Monoclinic HfZr5Fe8In2 from first principles

HfZr5Fe8In2 was built from Hf3Ru4Al (R-3m; itself a constructed crystal) by replacing Ru by Fe, then replacing Al by In, then replacing 83.3% of the Hf by Zr in an ordered pattern.

We optimised the atoms and lattice with plane-wave r2SCAN in our DFT code, keeping the symmetry. For comparison we relaxed it with the hybrid HSE06 (our DFT code) and PBEsol (our DFT code).

Computing times, on virtual CPUs of a shared AMD EPYC server
Method | k-points | One run
r2SCAN (our DFT code) | 7×7×4 | 1.7 min on 2 CPUs
r2SCAN (VASP) | 7×7×4 | not given
PBEsol (our DFT code) | 7×7×4 | 2.1 min on 1 CPU
HSE06 (our DFT code) | 7×7×4 | 49 s on 16 CPUs
One run is the wall time to compute the 16-atom cell from scratch, at fixed geometry with those k-points, plus any analysis of its bands, orbitals and charges, which differs between methods.

The properties listed below are for a state with no moment on Fe. HSE06 tends to make a metal's bands too wide and its moments too large, so a GGA is often nearer to measurement. The density of states is a broadened average over interpolated bands, and can be 20% or more from the value at the Fermi level itself.

The crystal is monoclinic (C2/m). Its primitive cell in POSCAR format:
HfZr5Fe8In2
1.0
-2.2119 3.831 0
2.2115 -1.2772 -7.2191
-6.6362 -3.8314 -0.0006
In Fe Zr Hf
2 8 5 1
Direct
0.7497 0.4994 0.25
0.2503 0.5006 0.75
0.8191 0.6381 0.9397
0.3188 0.6376 0.4396
0.1809 0.3619 0.0603
0.6812 0.3624 0.5604
0.9404 0.8808 0.3143
0.4405 0.881 0.8126
0.0596 0.1192 0.6857
0.5595 0.119 0.1874
0 0 0
0.6314 0.2628 0.8759
0.1309 0.2618 0.3782
0.3686 0.7372 0.1241
0.8691 0.7382 0.6218
0.5 0 0.5

Property | Method and value
Formation energy (eV/atom) | r2SCAN gives 0.064, HSE06 gives 0.293, PBEsol gives −0.183
Volume per atom (Å³) | r2SCAN gives 15.29, HSE06 gives 15.25, PBEsol gives 14.92
Density of states within 0.4 eV of E_F (states/eV per atom) | r2SCAN gives 0.84, HSE06 gives 0.40, PBEsol gives 1.05

It has no band gap in r2SCAN, and the states at the Fermi level are mainly Fe d. It has none in HSE06 either.

At 0 K, the machine-learned potential PET-OMat-S finds no imaginary vibration in a supercell of 32 atoms. In r2SCAN it is unstable against its elements.